Relaxed point defects in Hf3GeO8 (I-42m)

Each is one defect in a periodic cell, named by the atoms that it adds and removes. Nearby atoms may have rearranged, and its site needn't be the most stable one. Unless it was free, the lattice is the bulk crystal's, which may come from another functional.

One interstitial B atom (BGe5Hf15O40, charge +2, atomic moments summing to 0.9 μB), loosely relaxed in r2SCAN:
61
Lattice="7.4758 2.4919 -5.2211 -2.4919 7.4758 -5.2211 7.4758 2.4919 5.2211" pbc="T T T"
O 3.774 8.815 -8.963
Hf 4.974 7.573 -7.807
Hf 7.464 10.029 -7.834
O 6.556 8.45 -6.918
O 1.548 8.463 -6.845
O 5.986 6.033 -6.211
O 3.983 8.899 -6.244
O 8.96 8.493 -5.952
Hf 7.338 7.303 -5.275
Ge 4.945 4.957 -5.187
Hf 2.515 7.453 -5.224
Ge 5.029 9.95 -5.224
Ge 9.963 10.68 -5.224
B 9.528 8.69 -4.713
O 6.049 3.852 -4.319
O 8.868 6.035 -4.269
O -1.102 6.109 -4.282
O 3.942 6.134 -4.309
O 10.821 8.432 -4.346
O 6.121 8.865 -4.304
O 6.485 6.449 -3.578
O 3.549 8.487 -3.648
O 8.616 8.556 -3.608
O 8.415 3.45 -3.527
O 3.457 3.63 -3.541
O 1.521 6.51 -3.452
Hf 4.905 2.543 -2.585
Hf 7.468 4.985 -2.602
Hf 4.996 7.455 -2.634
Hf 7.468 10.072 -2.583
Hf 2.435 4.998 -2.507
Hf 10.099 7.379 -2.496
O 0.943 3.86 -1.668
O 5.979 3.986 -1.689
O 8.993 5.905 -1.66
O 4.011 5.973 -1.677
O 6.099 8.926 -1.679
O 10.961 9.01 -1.713
O 11.215 3.809 -1.473
O 3.784 8.676 -1.079
O 6.398 6.375 -0.973
O 1.552 1.312 -0.889
O 3.585 3.526 -0.935
O 8.629 3.55 -0.929
O 11.314 6.41 -0.918
O 8.628 8.507 -0.915
Hf 0.11 0.08 -0.066
Hf 4.988 4.943 -0.052
Ge 7.411 7.528 -0.053
Ge 2.527 2.483 0.063
Hf 9.822 5.089 0.091
O 6.409 3.577 0.889
O 8.428 6.411 0.943
O 3.548 1.369 1.037
O 11.2 3.835 1.092
O 5.801 6.034 1.6
O 4.025 3.856 1.696
O 8.886 4.028 1.703
Hf 7.334 5.056 2.502
Hf 5.095 2.45 2.566
O 6.525 3.533 3.521

One interstitial Ag atom (AgGe5Hf15O40, charge +1), loosely relaxed in r2SCAN:
61
Lattice="7.4758 2.4919 -5.2211 -2.4919 7.4758 -5.2211 7.4758 2.4919 5.2211" pbc="T T T"
O 3.986 9.067 -8.756
Hf 4.975 7.517 -7.901
Hf 7.49 10.019 -7.765
O 3.495 6.57 -6.864
O 1.481 8.407 -6.866
O 6.442 8.487 -6.884
O 6.028 6.089 -6.179
O 3.857 8.942 -6.144
O 8.754 9.129 -6.104
Hf 7.472 2.507 -5.211
Ge 4.99 5.011 -5.192
Hf 2.495 7.518 -5.2
Hf 7.285 7.485 -5.231
Ge 9.965 10.162 -5.225
Ag 9.958 7.483 -5.121
O 8.665 5.805 -4.384
O 11.228 9.17 -4.36
O 6.084 3.945 -4.283
O -1.117 6.057 -4.287
O 3.866 6.082 -4.287
O 6.043 8.913 -4.276
O 8.882 11.111 -4.207
O 1.47 6.522 -3.56
O 6.402 6.502 -3.572
O 3.473 8.496 -3.554
O 8.467 3.437 -3.54
O 3.495 3.488 -3.548
O 11.47 6.618 -3.475
O 8.464 8.378 -3.486
Hf 2.479 5.008 -2.776
Hf 7.475 4.986 -2.677
Hf 4.934 7.485 -2.586
Hf 7.454 9.946 -2.62
Hf 4.957 2.485 -2.54
Hf 9.965 7.504 -2.348
O 5.998 4.017 -1.665
O 1.001 4.075 -1.7
O 3.962 5.927 -1.687
O 8.963 5.937 -1.663
O 5.971 8.948 -1.662
O 10.972 4.088 -1.636
O 1.419 1.319 -0.999
O 6.418 6.405 -0.957
O 3.558 8.668 -0.994
O 3.696 3.356 -0.868
O 8.58 3.569 -0.929
O 11.325 6.468 -0.881
O 8.589 8.531 -0.894
Ge 2.471 2.323 -0.002
Ge 7.47 2.514 -0.017
Hf 5.163 5.011 -0.008
Hf 9.952 4.988 0.019
Ge 7.455 7.491 0.02
O 8.586 6.423 0.921
O 3.561 1.388 1.023
O 6.413 3.593 0.954
O 6.045 6.003 1.648
O 8.979 4.007 1.668
Hf 4.99 2.546 2.602
Hf 7.502 5.004 2.628
O 6.471 3.543 3.568

One interstitial Ag atom (AgGe5Hf15O40, charge +3), relaxed in r2SCAN:
61
Lattice="7.4758 2.4919 -5.2211 -2.4919 7.4758 -5.2211 7.4758 2.4919 5.2211" pbc="T T T"
O 3.915 8.967 -8.848
Hf 4.957 7.536 -7.833
Hf 7.514 9.968 -7.82
O 6.517 8.449 -6.92
O 1.504 8.45 -6.903
O 8.913 8.844 -6.157
O 3.922 8.88 -6.21
O 6.064 6.083 -6.133
Hf 2.475 7.482 -5.28
Hf 7.487 7.457 -5.332
Ge 5.013 9.956 -5.255
Ge 4.995 4.984 -5.21
Ge 9.977 9.939 -5.22
O 6.146 3.95 -4.294
O 3.918 6.092 -4.277
O 8.883 6.056 -4.336
O 6.07 8.838 -4.336
O 11.038 8.828 -4.283
O 8.82 10.96 -4.303
O -1.218 6.077 -4.208
O 8.544 3.418 -3.679
O 3.386 8.473 -3.655
O 3.589 3.463 -3.623
O 1.407 6.333 -3.596
O 6.459 6.431 -3.461
O 8.496 8.469 -3.478
Hf 7.582 4.755 -2.676
Hf 10.205 7.411 -2.672
Hf 4.771 7.524 -2.674
Hf 7.411 10.169 -2.672
Hf 5.01 2.49 -2.587
Hf 2.562 4.883 -2.592
Ag 7.479 7.453 -2.147
O 9.132 5.851 -1.772
O 5.85 9.077 -1.775
O 0.983 3.981 -1.7
O 6.011 4.008 -1.668
O 11.024 3.962 -1.667
O 4.063 5.954 -1.668
O 10.93 8.978 -1.675
O 1.43 1.421 -1.048
O 8.572 3.526 -1.047
O 3.571 3.566 -0.99
O 11.402 6.439 -0.998
O 3.571 8.488 -1.001
O 8.463 8.502 -0.768
O 6.56 6.465 -0.693
Hf 10.022 4.966 -0.056
Hf 4.956 9.95 -0.061
Ge 2.493 2.475 -0.038
Hf 5.05 4.98 -0.034
Ge 7.557 7.527 0.509
O 3.544 1.369 0.902
O 6.442 3.567 0.913
O 8.707 6.324 1.019
O 8.923 4.012 1.538
O 4.09 3.946 1.558
O 6.02 6.026 1.665
Hf 4.998 2.486 2.592
Hf 7.459 4.958 2.608
O 6.446 3.49 3.56

One interstitial Ag atom (AgGe5Hf15O40, charge -1), loosely relaxed in r2SCAN:
61
Lattice="7.4758 2.4919 -5.2211 -2.4919 7.4758 -5.2211 7.4758 2.4919 5.2211" pbc="T T T"
O 4.039 9.024 -8.691
Hf 5.024 7.325 -8.02
Hf 7.424 9.922 -7.745
O 6.195 8.479 -6.876
O 1.404 8.388 -6.816
O 6.016 6.03 -6.263
O 3.673 8.966 -6.06
O 8.159 9.304 -5.961
Hf 7.254 7.549 -5.278
Ge 5.006 4.954 -5.235
Hf 2.467 7.468 -5.188
Ag 10.006 7.698 -5.172
Ge 9.925 9.987 -5.2
Hf 12.418 12.389 -5.173
O 3.834 6.029 -4.411
O 6.129 3.925 -4.326
O 8.823 5.919 -4.3
O -0.952 6.11 -4.243
O 5.918 8.862 -4.245
O 8.921 11.09 -4.149
O 3.608 3.448 -3.611
O 8.458 3.458 -3.553
O 6.369 6.438 -3.649
O 11.523 6.678 -3.505
O 3.441 8.414 -3.5
O 1.547 6.516 -3.414
O 8.26 8.288 -3.383
Hf 2.57 4.912 -2.787
Hf 7.46 4.971 -2.67
Hf 4.971 7.481 -2.615
Hf 7.442 9.913 -2.592
Hf 4.973 2.375 -2.534
Hf 9.894 7.431 -2.437
O 4.113 5.853 -1.838
O 10.898 9.059 -1.836
O 5.987 3.968 -1.7
O 0.985 4.109 -1.697
O 10.885 4.094 -1.725
O 8.99 5.877 -1.664
O 5.947 8.927 -1.601
O 3.571 3.42 -0.95
O 6.574 6.349 -1.02
O 11.36 6.413 -0.951
O 1.375 1.351 -0.943
O 8.484 3.595 -0.914
O 8.62 8.487 -0.851
O 3.394 8.731 -0.944
Ge 2.479 2.35 0.019
Ge 7.412 2.475 -0.043
Hf 10.007 4.919 -0.005
Hf 5.231 5.036 -0.018
Ge 7.51 7.411 0.082
O 4.479 6.858 0.569
O 8.79 6.447 0.892
O 3.602 1.397 0.984
O 6.388 3.53 0.984
O 6.374 5.984 1.573
O 8.999 3.973 1.675
Hf 4.978 2.501 2.617
Hf 7.571 4.92 2.719
O 6.492 3.486 3.572

One interstitial Ag atom (AgGe5Hf15O40, charge -3), loosely relaxed in r2SCAN:
61
Lattice="7.4758 2.4919 -5.2211 -2.4919 7.4758 -5.2211 7.4758 2.4919 5.2211" pbc="T T T"
Hf 4.946 9.937 -10.349
O 4.093 9.04 -8.666
Hf 5.075 7.327 -8.048
Hf 7.47 9.958 -7.747
O 1.478 8.417 -6.856
O 6.252 8.497 -6.894
O 5.89 6.047 -6.372
O 8.391 9.137 -6.088
O 3.755 8.965 -6.015
Ge 4.983 5.012 -5.208
Hf 2.412 7.529 -5.199
Hf 7.172 7.57 -5.249
Ag 9.957 7.303 -5.096
Ge 9.962 9.771 -5.103
O 7.832 5.72 -4.718
O 3.612 5.927 -4.529
O 5.993 3.877 -4.262
O -0.969 6.172 -4.254
O 5.971 8.959 -4.189
O 8.891 10.959 -4.181
O 5.91 6.482 -3.699
O 3.579 3.37 -3.565
O 8.512 3.618 -3.553
O 1.49 6.483 -3.485
O 3.445 8.455 -3.495
O 11.766 6.805 -3.384
O 8.154 8.174 -3.346
Hf 2.557 4.923 -2.881
Hf 7.326 5.221 -2.816
Hf 5.026 2.481 -2.455
Hf 7.469 9.936 -2.54
Hf 9.953 7.486 -2.443
Hf 4.847 7.592 -2.425
O 9.01 5.844 -1.89
O 10.885 9.139 -1.9
O 1.065 4.094 -1.794
O 3.98 5.896 -1.808
O 6.316 3.951 -1.666
O 10.951 4.075 -1.697
O 5.924 8.998 -1.548
O 6.551 6.438 -1.102
O 1.452 1.306 -0.904
O 4.101 3.5 -0.925
O 11.38 6.387 -0.945
O 8.55 8.543 -0.894
O 3.42 8.581 -0.893
O 8.734 3.487 -0.815
Hf 5.254 4.949 -0.072
Ge 7.471 2.527 -0.033
Hf 10.068 4.877 0.008
Ge 7.486 7.41 0.11
Ge 2.214 2.383 0.386
O 4.533 6.793 0.558
O 8.908 6.487 0.694
O 3.599 1.312 1.026
O 6.496 3.589 1.023
O 6.588 6.114 1.522
O 9.027 4.039 1.755
Hf 4.969 2.542 2.634
Hf 7.588 4.906 2.799
O 6.494 3.449 3.648

One interstitial Ag atom (AgGe5Hf15O40, charge -2, atomic moments summing to 0.8 μB), loosely relaxed in r2SCAN:
61
Lattice="7.4758 2.4919 -5.2211 -2.4919 7.4758 -5.2211 7.4758 2.4919 5.2211" pbc="T T T"
O 4.087 9.071 -8.683
Hf 5.025 7.407 -7.964
Hf 7.497 10.007 -7.76
O 1.499 8.425 -6.864
O 6.378 8.488 -6.917
O 5.862 6.109 -6.317
O 3.846 8.906 -6.068
O 8.612 9.073 -6.132
Hf 7.21 7.52 -5.254
Hf 7.458 2.512 -5.155
Ge 4.97 5.023 -5.2
Hf 2.419 7.515 -5.216
Ge 10.012 9.889 -5.163
Ag 9.95 7.272 -5.118
O 7.838 5.664 -4.711
O 3.626 5.942 -4.467
O -1.053 6.139 -4.292
O 5.959 3.881 -4.237
O 5.998 8.933 -4.214
O 8.931 10.978 -4.196
O 5.976 6.484 -3.674
O 8.527 3.602 -3.551
O 3.528 3.384 -3.528
O 1.435 6.462 -3.549
O 3.444 8.468 -3.528
O 11.739 6.741 -3.388
O 8.256 8.203 -3.403
Hf 2.521 4.958 -2.854
Hf 7.34 5.195 -2.803
Hf 7.489 9.934 -2.552
Hf 5.026 2.503 -2.47
Hf 4.868 7.604 -2.48
Hf 9.983 7.451 -2.43
O 1.021 4.081 -1.803
O 8.993 5.836 -1.844
O 3.957 5.935 -1.772
O 10.864 9.109 -1.836
O 11.002 4.067 -1.658
O 6.349 3.932 -1.633
O 5.932 9.01 -1.597
O 6.479 6.445 -1.068
O 1.471 1.293 -0.924
O 4.134 3.492 -0.909
O 11.349 6.408 -0.92
O 8.539 8.527 -0.91
O 3.497 8.621 -0.919
O 8.802 3.438 -0.819
Ge 7.496 2.52 -0.052
Hf 5.241 4.949 -0.049
Hf 10.05 4.899 0.018
Ge 7.465 7.438 0.09
Ge 2.206 2.389 0.364
O 4.202 6.695 0.705
O 8.792 6.434 0.754
O 3.592 1.311 1.04
O 6.531 3.602 1.004
O 6.401 6.116 1.543
O 9.047 4.02 1.739
Hf 4.988 2.541 2.625
Hf 7.572 4.929 2.711
O 6.481 3.514 3.641

One interstitial Ag atom (AgGe5Hf15O40, atomic moments summing to 0.9 μB), loosely relaxed in r2SCAN:
61
Lattice="7.4758 2.4919 -5.2211 -2.4919 7.4758 -5.2211 7.4758 2.4919 5.2211" pbc="T T T"
Hf 4.989 9.967 -10.422
O 4.016 9.033 -8.743
Hf 4.974 7.382 -7.954
Hf 7.447 9.939 -7.76
O 6.271 8.481 -6.885
O 1.438 8.398 -6.831
O 5.997 6.066 -6.227
O 3.756 8.927 -6.112
O 8.342 9.163 -6.027
Hf 7.253 7.505 -5.271
Ge 4.953 9.938 -5.267
Ge 9.959 10.107 -5.26
Ge 4.992 4.961 -5.233
Hf 2.473 7.465 -5.199
Ag 9.961 7.711 -5.2
O 11.6 9.169 -4.477
O 3.844 6.026 -4.365
O 6.126 3.947 -4.319
O 8.808 5.926 -4.305
O -1.04 6.075 -4.267
O 5.972 8.865 -4.253
O 8.919 11.105 -4.175
O 3.573 3.455 -3.594
O 6.399 6.472 -3.6
O 8.469 3.463 -3.549
O 1.511 6.5 -3.487
O 11.487 6.602 -3.506
O 3.455 8.43 -3.537
O 8.408 8.342 -3.449
Hf 2.544 4.933 -2.796
Hf 7.454 4.973 -2.676
Hf 4.965 7.497 -2.595
Hf 7.478 9.917 -2.615
Hf 4.977 2.406 -2.539
Hf 9.925 7.405 -2.409
O 4.037 5.895 -1.779
O 5.998 3.978 -1.689
O 10.964 4.045 -1.665
O 0.995 4.082 -1.701
O 10.905 9.024 -1.749
O 8.963 5.873 -1.643
O 5.989 8.955 -1.635
O 1.393 1.381 -0.957
O 6.474 6.378 -0.979
O 3.546 8.72 -0.996
O 3.629 3.427 -0.911
O 8.551 3.548 -0.92
O 11.345 6.408 -0.93
O 8.603 8.481 -0.871
Ge 2.492 2.372 0.023
Hf 9.986 4.927 0.008
Hf 5.193 4.99 -0.001
Ge 7.482 7.433 0.06
O 8.691 6.409 0.913
O 3.584 1.384 0.997
O 6.405 3.531 0.956
O 6.225 5.982 1.609
O 9.006 3.968 1.667
Hf 5.001 2.507 2.6
Hf 7.567 4.955 2.661
O 6.482 3.535 3.558

One interstitial Ag atom (AgGe5Hf15O40, charge +2, atomic moments summing to 0.9 μB), loosely relaxed in r2SCAN:
61
Lattice="7.4758 2.4919 -5.2211 -2.4919 7.4758 -5.2211 7.4758 2.4919 5.2211" pbc="T T T"
O 3.975 9.027 -8.799
Hf 4.977 7.513 -7.918
Hf 7.481 10.017 -7.775
O 3.473 6.643 -6.862
O 6.422 8.486 -6.911
O 1.396 8.544 -6.779
O 5.989 6.074 -6.211
O 3.84 8.987 -6.156
O 8.775 9.027 -6.129
Hf 7.249 7.454 -5.301
Ge 9.914 10.178 -5.321
Ge 5.002 5.011 -5.152
Hf 2.511 7.539 -5.171
Ag 9.894 7.445 -4.832
O 8.717 5.775 -4.476
O 11.157 9.127 -4.445
O 6.081 3.911 -4.273
O -1.11 6.077 -4.3
O 3.871 6.09 -4.274
O 6.077 8.909 -4.298
O 8.869 11.044 -4.185
O 8.478 3.456 -3.568
O 6.419 6.464 -3.618
O 3.512 8.519 -3.575
O 3.487 3.463 -3.503
O 1.485 6.539 -3.54
O 8.499 8.304 -3.451
O 11.518 6.665 -3.394
Hf 2.477 5.002 -2.719
Hf 7.479 4.974 -2.672
Hf 5.005 2.488 -2.572
Hf 4.959 7.467 -2.611
Hf 7.463 9.952 -2.628
Hf 10.013 7.488 -2.195
O 5.983 4.031 -1.677
O 0.959 4.065 -1.714
O 3.972 5.949 -1.684
O 8.976 5.895 -1.656
O 5.989 8.941 -1.692
O 11.025 4.028 -1.581
O 1.393 1.299 -1.036
O 6.435 6.42 -0.985
O 3.577 8.665 -1.018
O 8.583 3.555 -0.942
O 8.596 8.554 -0.879
O 3.577 3.555 -0.839
O 11.309 6.471 -0.818
Ge 2.534 2.258 -0.109
Ge 7.474 2.518 -0.005
Hf 9.947 4.97 0.049
Hf 5.165 5.052 -0.033
Ge 7.461 7.495 0.026
O 6.41 3.613 0.944
O 8.593 6.424 0.917
O 3.593 1.442 1.041
O 6.044 6.042 1.605
O 8.965 3.987 1.657
Hf 5.007 2.539 2.603
Hf 7.48 5.001 2.597
O 6.462 3.552 3.567
Hf 7.475 2.496 5.198

One interstitial N atom (Ge5Hf15NO40, charge -3), loosely relaxed in r2SCAN:
61
Lattice="7.4758 2.4919 -5.2211 -2.4919 7.4758 -5.2211 7.4758 2.4919 5.2211" pbc="T T T"
O 4.074 8.958 -8.676
Hf 5.025 7.336 -7.877
Hf 7.377 9.996 -7.769
O 1.445 8.419 -6.928
O 6.446 8.445 -6.843
O 6.026 6.026 -6.253
O 8.937 8.904 -6.253
O 3.824 8.9 -6.119
Hf 7.417 2.487 -5.157
Ge 4.968 5.003 -5.157
Hf 2.474 7.482 -5.229
Ge 4.974 9.938 -5.238
Ge 10.003 9.927 -5.16
Hf 7.493 7.475 -5.117
O 3.526 5.877 -4.469
O 11.434 9.043 -4.466
O 5.906 3.657 -4.372
O 9.084 11.285 -4.378
O 8.927 6.074 -4.268
O 6.04 8.858 -4.262
O -1.092 6.045 -4.249
O 5.939 6.057 -3.872
O 9.016 8.88 -3.878
O 1.376 6.541 -3.57
O 3.428 3.478 -3.455
O 8.413 3.564 -3.486
O 11.435 6.537 -3.525
O 3.535 8.392 -3.525
N 7.485 7.464 -2.921
Hf 2.47 5.097 -2.66
Hf 4.998 2.478 -2.63
Hf 7.429 5.242 -2.643
Hf 9.786 7.419 -2.558
Hf 5.173 7.515 -2.552
Hf 7.535 9.689 -2.633
O 4.068 5.937 -1.78
O 10.898 8.99 -1.783
O 6.051 4.017 -1.704
O 10.952 4 -1.706
O 1.043 3.993 -1.627
O 9.02 5.851 -1.551
O 5.951 9.076 -1.545
O 3.664 3.541 -0.9
O 6.398 6.378 -0.891
O 11.402 6.369 -0.939
O 3.578 8.549 -0.944
O 8.57 8.545 -0.89
O 1.312 1.495 -0.834
O 8.682 3.462 -0.831
Ge 2.52 2.501 -0.014
Hf 5.023 4.951 -0.007
Hf 10.052 4.963 0.058
Ge 7.485 7.46 0.065
O 3.609 1.444 0.923
O 6.379 3.517 0.927
O 8.591 6.388 0.971
O 6.122 5.9 1.649
O 9.058 3.892 1.737
Hf 4.994 2.484 2.612
Hf 7.591 4.933 2.672
O 6.515 3.451 3.518

One interstitial N atom (Ge5Hf15NO40, charge -1), loosely relaxed in r2SCAN:
61
Lattice="7.4758 2.4919 -5.2211 -2.4919 7.4758 -5.2211 7.4758 2.4919 5.2211" pbc="T T T"
O 3.968 8.93 -8.736
Hf 4.999 7.427 -7.885
Hf 7.499 9.934 -7.815
O 3.504 6.541 -6.859
O 6.453 8.439 -6.906
O 1.447 8.514 -6.829
O 6.023 6 -6.188
O 8.809 8.936 -6.155
O 3.905 8.879 -6.104
Hf 7.39 7.366 -5.297
Ge 4.973 4.95 -5.184
Hf 2.526 7.463 -5.215
Ge 5.024 9.943 -5.218
Hf 12.402 12.326 -5.206
Ge 9.862 9.892 -5.027
N 8.665 5.595 -4.407
O 6.052 3.859 -4.28
O -1.113 5.952 -4.306
O 3.949 6.094 -4.267
O 9.09 6.952 -4.323
O 6.167 8.913 -4.285
O 11.194 8.885 -4.295
O 1.508 6.439 -3.562
O 8.408 3.288 -3.51
O 3.464 3.561 -3.547
O 6.502 6.523 -3.516
O 3.5 8.432 -3.535
O 8.844 9.032 -3.496
Hf 4.936 2.481 -2.633
Hf 7.512 4.92 -2.636
Hf 2.436 4.955 -2.567
Hf 4.926 7.361 -2.562
Hf 10.016 7.533 -2.575
Hf 7.384 9.945 -2.538
O 0.93 3.942 -1.726
O 5.941 3.948 -1.679
O 10.888 4.033 -1.708
O 8.966 6.006 -1.72
O 5.925 8.847 -1.656
O 3.968 5.87 -1.641
O 1.422 1.175 -0.978
O 8.532 8.533 -0.958
O 3.541 3.51 -0.92
O 8.544 3.599 -0.93
O 6.382 6.301 -0.94
O 11.324 6.449 -0.926
O 3.517 8.436 -0.884
Ge 2.533 2.277 -0.096
Hf 4.973 4.907 0.008
Hf 9.963 5.015 -0.012
Ge 7.46 7.413 -0.048
O 11.49 3.868 0.837
O 8.549 6.367 0.9
O 3.603 1.301 0.954
O 6.444 3.539 0.961
O 4.035 3.951 1.711
O 9.018 4.002 1.68
O 6.001 5.897 1.668
Hf 4.975 2.423 2.632
Hf 7.442 4.887 2.597
O 6.464 3.406 3.584

One interstitial N atom (Ge5Hf15NO40, charge +3), loosely relaxed in r2SCAN:
61
Lattice="7.4758 2.4919 -5.2211 -2.4919 7.4758 -5.2211 7.4758 2.4919 5.2211" pbc="T T T"
O 4.091 8.972 -8.837
Hf 5.001 7.476 -7.807
Hf 7.618 9.83 -7.739
O 1.402 8.568 -6.902
O 3.518 6.542 -6.809
O 6.467 8.465 -6.846
O 3.886 8.904 -6.189
O 8.819 8.903 -6.157
O 6.075 6.04 -6.083
Ge 5.029 4.929 -5.161
Hf 2.617 7.425 -5.15
Hf 7.382 7.487 -5.244
Ge 9.961 9.92 -5.223
O 8.97 5.621 -4.561
O 6.1 8.939 -4.326
O 8.903 10.995 -4.273
O 6.11 3.829 -4.228
O 3.966 6.028 -4.205
O -1.007 6.165 -4.222
O 11.006 8.903 -4.196
O 8.811 3.592 -3.816
N 8.471 4.822 -3.736
O 3.514 3.427 -3.557
O 8.476 8.294 -3.577
O 3.541 8.485 -3.57
O 1.578 6.44 -3.523
O 6.515 6.49 -3.469
O 11.34 6.469 -3.521
Hf 5.088 2.47 -2.716
Hf 7.411 9.875 -2.739
Hf 2.529 4.877 -2.561
Hf 4.904 7.422 -2.6
Hf 10.012 7.566 -2.463
Hf 7.199 5.18 -2.089
O 0.932 3.986 -1.656
O 10.91 3.997 -1.691
O 5.971 8.886 -1.701
O 3.948 5.989 -1.566
O 8.983 6.016 -1.62
O 5.783 3.953 -1.532
O 1.396 1.279 -1.095
O 8.411 3.626 -1.014
O 3.534 8.522 -0.967
O 3.423 3.684 -0.931
O 11.38 6.414 -0.904
O 8.589 8.597 -0.924
O 6.36 6.448 -0.762
Ge 2.855 2.093 -0.48
Hf 4.922 9.845 -0.146
Ge 7.42 2.517 0.008
Hf 9.986 4.973 0.002
Hf 4.843 4.965 0.135
Ge 7.541 7.558 0.095
O 3.758 1.401 0.876
O 6.33 3.568 0.98
O 8.574 6.39 0.968
O 8.956 3.965 1.587
O 5.932 5.954 1.735
Hf 4.95 2.494 2.578
Hf 7.467 4.95 2.603
O 6.448 3.462 3.567

One interstitial N atom (Ge5Hf15NO40, charge -2, atomic moments summing to 0.8 μB), loosely relaxed in r2SCAN:
61
Lattice="7.4758 2.4919 -5.2211 -2.4919 7.4758 -5.2211 7.4758 2.4919 5.2211" pbc="T T T"
O 4.028 9.119 -8.648
Hf 5.004 7.463 -7.919
Hf 7.477 9.94 -7.831
O 1.469 8.429 -6.88
O 6.418 8.463 -6.898
O 6.048 6.074 -6.171
O 8.661 9.053 -6.204
O 3.799 8.911 -6.107
Ge 4.993 4.97 -5.241
Hf 2.475 7.46 -5.235
Hf 7.446 7.506 -5.237
Ge 10.001 9.891 -5.216
Hf 12.409 12.406 -5.171
N 10.376 8.224 -4.548
O 3.864 6.046 -4.372
O 6.038 3.9 -4.273
O 8.814 6.007 -4.284
O -0.959 6.139 -4.271
O 5.974 8.85 -4.292
O 8.884 10.981 -4.256
O 3.472 3.449 -3.563
O 6.413 6.428 -3.6
O 8.437 3.477 -3.536
O 11.486 6.412 -3.489
O 1.538 6.486 -3.544
O 3.455 8.41 -3.538
O 8.22 8.343 -3.434
Hf 2.482 4.949 -2.658
Hf 7.434 4.966 -2.598
Hf 9.926 7.437 -2.618
Hf 5.001 7.465 -2.639
Hf 7.45 9.955 -2.585
Hf 4.952 2.495 -2.544
O 3.962 5.979 -1.766
O 10.926 9.014 -1.814
O 0.983 4.019 -1.662
O 10.849 4.064 -1.73
O 8.943 5.918 -1.659
O 5.919 4.02 -1.633
O 5.904 8.974 -1.642
O 3.553 3.511 -0.957
O 6.448 6.385 -0.992
O 3.345 8.721 -0.951
O 1.386 1.394 -0.921
O 8.508 3.554 -0.906
O 11.344 6.4 -0.918
O 8.575 8.536 -0.921
Ge 2.473 2.475 0.024
Ge 7.408 2.496 0.017
Hf 9.972 4.943 -0.02
Ge 7.48 7.452 -0.004
Hf 4.87 5.094 0.06
O 4.461 7.131 0.536
O 3.551 1.357 0.916
O 8.596 6.402 0.929
O 6.382 3.54 1.02
O 8.98 3.981 1.674
O 6.063 5.915 1.707
Hf 5.004 2.448 2.648
Hf 7.492 4.937 2.656
O 6.474 3.505 3.617

One interstitial N atom (Ge5Hf15NO40, atomic moments summing to 0.8 μB), loosely relaxed in r2SCAN:
61
Lattice="7.4758 2.4919 -5.2211 -2.4919 7.4758 -5.2211 7.4758 2.4919 5.2211" pbc="T T T"
O 3.964 8.943 -8.747
Hf 4.998 7.46 -7.855
Hf 7.538 9.943 -7.836
O 3.477 6.544 -6.873
O 6.451 8.497 -6.895
O 1.363 8.537 -6.796
O 6.044 6.092 -6.151
O 8.82 8.949 -6.162
O 3.861 8.885 -6.121
Ge 5.013 4.958 -5.225
Hf 2.574 7.397 -5.165
Hf 7.384 7.578 -5.238
Hf 12.415 12.349 -5.206
Ge 9.896 9.941 -5.11
O 9.163 6.792 -4.465
N 8.915 5.487 -4.36
O 6.069 3.886 -4.259
O -1.106 5.967 -4.302
O 4.007 6.086 -4.255
O 11.085 8.884 -4.263
O 6.083 8.956 -4.3
O 8.928 11.213 -4.301
O 8.582 8.777 -3.553
O 8.424 3.286 -3.5
O 3.46 3.521 -3.546
O 1.534 6.388 -3.547
O 6.604 6.535 -3.541
O 11.497 6.457 -3.499
O 3.524 8.415 -3.511
Hf 4.949 2.485 -2.624
Hf 7.501 4.885 -2.617
Hf 4.976 7.339 -2.58
Hf 9.982 7.55 -2.602
Hf 7.341 9.955 -2.59
Hf 2.451 4.915 -2.539
O 8.975 5.994 -1.766
O 5.955 3.949 -1.661
O 0.928 3.954 -1.665
O 10.91 4.03 -1.688
O 5.918 8.868 -1.669
O 3.959 5.896 -1.623
O 1.368 1.212 -0.99
O 3.6 3.508 -0.948
O 8.512 3.636 -0.925
O 6.364 6.325 -0.942
O 11.312 6.462 -0.906
O 3.519 8.497 -0.891
O 8.557 8.53 -0.936
Ge 2.713 2.131 -0.233
Ge 7.446 2.514 -0.026
Hf 4.956 4.929 0.031
Hf 9.955 5.013 -0.014
Ge 7.46 7.423 -0.046
O 8.523 6.346 0.902
O 3.659 1.24 0.979
O 6.386 3.542 0.975
O 8.974 4.023 1.673
O 5.956 5.925 1.682
Hf 4.998 2.438 2.625
Hf 7.434 4.943 2.61
O 6.43 3.474 3.612
